Relaxed surfaces of Pd7Cu (Fm-3m)

Miller indices refer to the conventional cell with roughly a = 7.7 Å. A slab's termination, or an adsorbate's site, needn't be the most stable one. Unless it was free, the lattice is the bulk crystal's, which may come from another functional.

A (111) slab (3 Cu and 21 Pd atoms), relaxed in PBEsol with the first 8 atoms held:
24
Lattice="5.4359 0 0 -2.718 4.7076 0 0 0 25.376" pbc="T T F"
Pd 1.359 0.785 11.578
Pd 4.077 0.785 11.578
Pd 0 3.138 11.578
Pd 2.718 3.138 11.578
Cu 0 0 13.798
Pd 2.718 0 13.798
Pd -1.359 2.354 13.798
Pd 1.359 2.354 13.798
Pd 0 0 7.101
Pd 2.718 0.013 7.169
Pd 1.371 2.347 7.169
Pd 4.065 2.347 7.169
Pd 0 1.566 9.37
Cu 2.718 1.569 9.368
Pd -1.362 3.925 9.37
Pd 1.362 3.925 9.37
Pd 0 1.564 16.004
Pd 2.718 1.569 16.016
Pd -1.364 3.926 16.004
Pd 1.364 3.926 16.004
Cu 0 3.138 18.134
Pd 1.359 0.785 18.245
Pd 4.076 0.785 18.245
Pd 2.718 3.138 18.245

A (100) slab (3 Cu and 21 Pd atoms), relaxed in PBEsol with the first 8 atoms held:
24
Lattice="5.4359 0 0 0 5.4359 0 0 0 23.8894" pbc="T T F"
Pd 1.359 1.359 10.984
Pd 4.077 1.359 10.984
Pd 1.359 4.077 10.984
Pd 4.077 4.077 10.984
Cu 0 0 12.906
Pd 2.718 0 12.906
Pd 0 2.718 12.906
Pd 2.718 2.718 12.906
Pd 1.377 1.377 7.181
Pd 4.059 1.377 7.181
Pd 1.377 4.059 7.181
Pd 4.059 4.059 7.181
Pd 0 0 9.054
Pd 2.718 0 9.071
Pd 0 2.718 9.071
Cu 2.718 2.718 9.067
Pd 1.35 1.35 14.821
Pd 4.086 1.35 14.821
Pd 1.35 4.086 14.821
Pd 4.086 4.086 14.821
Cu 2.718 2.718 16.575
Pd 2.718 0 16.74
Pd 0 2.718 16.74
Pd 0 0 16.761

A (221) slab (8 Cu and 56 Pd atoms), relaxed in PBEsol with the first 24 atoms held:
64
Lattice="5.4359 0 0 0 16.3077 0 0 0 23.8894" pbc="T T F"
Pd 1.359 3.171 10.343
Pd 4.077 3.171 10.343
Pd 1.359 11.325 10.343
Pd 4.077 11.325 10.343
Cu 0 5.436 10.984
Pd 2.718 5.436 10.984
Pd 0 13.59 10.984
Pd 2.718 13.59 10.984
Pd 1.359 7.701 11.624
Pd 4.077 7.701 11.624
Pd 1.359 15.855 11.624
Pd 4.077 15.855 11.624
Pd 0 1.812 12.265
Pd 2.718 1.812 12.265
Pd 0 9.966 12.265
Cu 2.718 9.966 12.265
Pd 1.359 4.077 12.906
Pd 4.077 4.077 12.906
Pd 1.359 12.231 12.906
Pd 4.077 12.231 12.906
Pd 0 6.342 13.546
Pd 2.718 6.342 13.546
Cu 0 14.496 13.546
Pd 2.718 14.496 13.546
Pd 0 0.057 7.212
Pd 0 8.224 7.225
Pd 2.718 0.065 7.294
Cu 2.718 8.273 7.376
Pd 1.367 2.291 7.82
Pd 4.069 2.291 7.82
Pd 1.351 10.471 7.785
Pd 4.084 10.471 7.785
Pd 0 4.535 8.417
Pd 2.718 4.535 8.371
Pd 2.718 12.678 8.385
Cu 0 12.655 8.485
Pd 1.358 6.752 9.015
Pd 4.077 6.752 9.015
Pd 1.352 14.88 9.01
Pd 4.084 14.88 9.01
Pd 0 0.876 9.73
Cu 2.718 0.89 9.738
Pd 0 9.044 9.719
Pd 2.718 9.061 9.759
Pd 1.365 8.632 14.149
Pd 4.071 8.632 14.149
Pd 1.361 0.462 14.154
Pd 4.075 0.462 14.154
Cu 2.718 2.762 14.829
Pd 0 2.779 14.859
Pd 0 10.926 14.912
Pd 2.718 10.914 14.869
Pd 1.364 4.97 15.499
Pd 4.072 4.97 15.499
Pd 1.35 13.174 15.47
Pd 4.086 13.174 15.47
Cu 0 7.207 15.997
Pd 2.718 7.17 16.096
Pd 0 15.389 16.064
Pd 2.718 15.382 16.135
Pd 1.376 1.362 16.62
Pd 4.06 1.362 16.62
Pd 1.347 9.371 16.658
Pd 4.089 9.371 16.658

A (211) slab (7 Cu and 49 Pd atoms), relaxed in PBEsol with the first 24 atoms held:
56
Lattice="5.4359 0 0 0 13.3152 0 0 0 24.4799" pbc="T T F"
Pd 1.359 0 10.278
Pd 4.077 0 10.278
Pd 1.359 6.658 10.278
Pd 4.077 6.658 10.278
Pd 0 4.438 11.063
Pd 2.718 4.438 11.063
Cu 0 11.096 11.063
Pd 2.718 11.096 11.063
Pd 1.359 2.219 11.848
Pd 4.077 2.219 11.848
Pd 1.359 8.877 11.848
Pd 4.077 8.877 11.848
Pd 0 0 12.632
Pd 2.718 0 12.632
Pd 0 6.658 12.632
Cu 2.718 6.658 12.632
Pd 1.359 4.438 13.417
Pd 4.077 4.438 13.417
Pd 1.359 11.096 13.417
Pd 4.077 11.096 13.417
Cu 0 2.219 14.201
Pd 2.718 2.219 14.201
Pd 0 8.877 14.201
Pd 2.718 8.877 14.201
Pd 1.346 8.795 7.236
Pd 4.09 8.795 7.236
Pd 1.377 2.201 7.278
Pd 4.059 2.201 7.278
Pd 2.718 0.005 7.949
Pd 2.718 6.628 7.924
Pd 0 13.297 7.902
Cu 0 6.668 8.022
Pd 1.357 4.453 8.646
Pd 4.079 4.453 8.646
Pd 1.351 11.103 8.654
Pd 4.085 11.103 8.654
Pd 0 2.237 9.538
Cu 2.718 2.244 9.535
Pd 0 8.914 9.538
Pd 2.718 8.895 9.522
Pd 1.373 6.64 14.939
Pd 4.063 6.64 14.939
Pd 1.353 13.302 14.952
Pd 4.082 13.302 14.952
Pd 0 4.448 15.844
Pd 0 11.105 15.842
Cu 2.718 11.109 15.767
Pd 2.718 4.435 15.862
Pd 1.346 2.23 16.516
Pd 4.09 2.23 16.516
Pd 1.368 8.945 16.553
Pd 4.068 8.945 16.553
Cu 0 6.798 17.082
Pd 2.718 6.736 17.245
Pd 2.718 13.297 17.235
Pd 0 0.037 17.278

A (221) slab (8 Cu and 56 Pd atoms), relaxed in PBEsol with the first 28 atoms held:
64
Lattice="5.4359 0 0 0 16.3077 0 0 0 24.5301" pbc="T T F"
Cu 0 5.436 10.343
Pd 2.718 5.436 10.343
Pd 0 13.59 10.343
Pd 2.718 13.59 10.343
Pd 1.359 7.701 10.984
Pd 4.077 7.701 10.984
Pd 1.359 15.855 10.984
Pd 4.077 15.855 10.984
Pd 0 1.812 11.624
Pd 2.718 1.812 11.624
Pd 0 9.966 11.624
Cu 2.718 9.966 11.624
Pd 1.359 4.077 12.265
Pd 4.077 4.077 12.265
Pd 1.359 12.231 12.265
Pd 4.077 12.231 12.265
Pd 0 6.342 12.906
Pd 2.718 6.342 12.906
Cu 0 14.496 12.906
Pd 2.718 14.496 12.906
Pd 1.359 0.453 13.546
Pd 4.077 0.453 13.546
Pd 1.359 8.607 13.546
Pd 4.077 8.607 13.546
Pd 0 2.718 14.187
Cu 2.718 2.718 14.187
Pd 0 10.872 14.187
Pd 2.718 10.872 14.187
Pd 1.376 2.284 7.269
Pd 4.06 2.284 7.269
Pd 0 4.568 7.829
Pd 2.718 4.576 7.755
Pd 2.718 12.741 7.858
Cu 0 12.784 7.983
Pd 1.348 6.79 8.436
Pd 4.088 6.79 8.436
Pd 1.371 14.992 8.388
Pd 4.065 14.992 8.388
Pd 0 0.861 9.032
Pd 0 9.05 9.011
Cu 2.718 0.88 9.063
Pd 2.718 9.049 9.058
Pd 1.361 3.171 9.733
Pd 4.075 3.171 9.733
Pd 1.361 11.276 9.651
Pd 4.075 11.276 9.651
Pd 1.354 13.153 14.79
Pd 4.082 13.153 14.79
Pd 1.351 5.048 14.872
Pd 4.085 5.048 14.872
Cu 0 7.281 15.404
Pd 2.718 7.256 15.504
Pd 0 15.423 15.505
Pd 2.718 15.435 15.55
Pd 1.366 1.354 16.105
Pd 4.07 1.354 16.105
Pd 1.357 9.474 16.117
Pd 4.078 9.474 16.117
Pd 2.718 3.584 16.612
Cu 2.718 11.718 16.639
Pd 0 3.592 16.689
Pd 0 11.677 16.738
Pd 1.371 13.881 17.3
Pd 4.065 13.881 17.3

A (311) slab (5 Cu and 35 Pd atoms), relaxed in PBEsol with the first 12 atoms held:
40
Lattice="5.4359 0 0 -2.718 9.0144 0 0 0 25.8694" pbc="T T F"
Pd 1.359 2.868 11.776
Pd 4.077 2.868 11.776
Pd 0 7.375 11.776
Cu 2.718 7.375 11.776
Pd 0 0.819 12.935
Pd 2.718 0.819 12.935
Pd -1.359 5.327 12.935
Pd 1.359 5.327 12.935
Cu 0 3.278 14.094
Pd 2.718 3.278 14.094
Pd -1.359 7.785 14.094
Pd 1.359 7.785 14.094
Pd 1.377 2.046 7.293
Pd 4.059 2.046 7.293
Pd 1.374 4.465 8.341
Pd 4.061 4.465 8.341
Pd 0 9.005 8.323
Pd 2.718 8.966 8.273
Pd -1.368 6.943 9.389
Pd 1.368 6.943 9.389
Pd 0 2.44 9.525
Cu 2.718 2.452 9.52
Pd 1.356 0.379 10.625
Pd 4.08 0.379 10.625
Pd 0 4.943 10.614
Pd 2.718 4.937 10.623
Pd 0 5.758 15.242
Pd 1.356 1.206 15.26
Pd 4.079 1.206 15.26
Pd 2.718 5.762 15.265
Pd 1.344 3.685 16.338
Pd 4.092 3.685 16.338
Cu 0 8.223 16.422
Pd 2.718 8.23 16.503
Pd 0 1.656 17.572
Pd 2.718 1.66 17.559
Pd -1.347 6.221 17.567
Pd 1.347 6.221 17.567
Cu 2.718 4.177 18.42
Pd 0 4.141 18.6
